Relaxed point defects in Mg2Ir5B2As (P4/mbm)

Each is one defect in a periodic cell, named by the atoms that it adds and removes. Nearby atoms may have rearranged, and its site needn't be the most stable one. Unless it was free, the lattice is the bulk crystal's, which may come from another functional.

One Mg vacancy (As8B16Ir40Mg15), relaxed in r2SCAN:
79
Lattice="0 9.3934 -5.9257 9.3934 0 -5.9257 0 -9.3934 -5.9257" pbc="T T T"
B 8.221 -3.528 -14.808
B 5.869 1.172 -14.809
Ir 9.386 -4.704 -13.31
Ir 6.707 -4.016 -13.33
Ir 8.679 -2.017 -13.322
Ir 4.694 -0.002 -13.331
Ir 7.379 0.694 -13.329
Ir 5.391 2.682 -13.329
Mg 7.747 -6.344 -11.851
B 8.247 -3.528 -11.851
Mg 6.322 -1.651 -11.851
B 3.512 -1.185 -11.851
B 5.869 1.172 -11.851
Mg 3.045 1.625 -11.851
Mg 7.761 3.065 -11.851
B 8.222 5.875 -11.851
Ir 7.376 -8.705 -10.367
Ir 5.385 -6.714 -10.367
Ir 9.386 -4.704 -10.392
Ir 6.707 -4.016 -10.373
Ir 4.001 -2.68 -10.351
Ir 8.679 -2.017 -10.381
Ir 2.017 -0.695 -10.351
Ir 4.694 -0.002 -10.371
Ir 7.379 0.694 -10.373
Ir 0.68 2.011 -10.373
Ir 5.391 2.682 -10.373
Ir 2.679 3.983 -10.381
Ir 6.722 5.372 -10.371
Ir 8.704 7.376 -10.359
Mg 7.762 -6.328 -8.894
B 1.168 -5.869 -8.882
As 4.691 -4.696 -8.885
B 8.221 -3.528 -8.895
Mg 6.332 -1.651 -8.887
B 3.518 -1.179 -8.872
As 0 -0.006 -8.885
B 5.869 1.172 -8.893
Mg 3.045 1.635 -8.887
Mg 7.762 3.066 -8.883
B 1.168 3.525 -8.895
As 4.691 4.697 -8.893
Mg 6.332 7.742 -8.89
Mg 1.642 -3.055 -8.736
Ir 0.68 -7.383 -7.404
Ir 2.679 -5.411 -7.396
Ir 6.722 -4.022 -7.406
Ir 4.037 -2.671 -7.385
Ir 8.704 -2.017 -7.418
Ir 2.025 -0.66 -7.385
Ir 4.7 0.004 -7.408
Ir 7.376 0.688 -7.41
Ir 0.675 2.025 -7.406
Ir 5.385 2.679 -7.41
Ir 2.68 4.007 -7.418
Ir 0.011 4.708 -7.418
Ir 4.001 6.713 -7.426
Ir 2.017 8.698 -7.426
B 1.168 -5.843 -5.926
As 4.65 -4.68 -5.926
Mg 6.348 -1.637 -5.926
B 3.491 -1.206 -5.926
As 0.017 -0.047 -5.926
B 5.869 1.172 -5.926
Mg 3.059 1.651 -5.926
B 1.178 3.525 -5.926
As 4.693 4.699 -5.926
Mg 1.642 6.339 -5.926
As 0.002 9.39 -5.926
Ir 4.037 -2.671 -4.466
Ir 2.025 -0.66 -4.466
Ir 4.7 0.004 -4.443
Ir 0.675 2.025 -4.445
Ir 2.68 4.007 -4.434
Ir 0.011 4.708 -4.434
Mg 1.642 -3.055 -3.115
B 3.518 -1.179 -2.979
As 0 -0.006 -2.967
Mg 3.045 1.635 -2.964
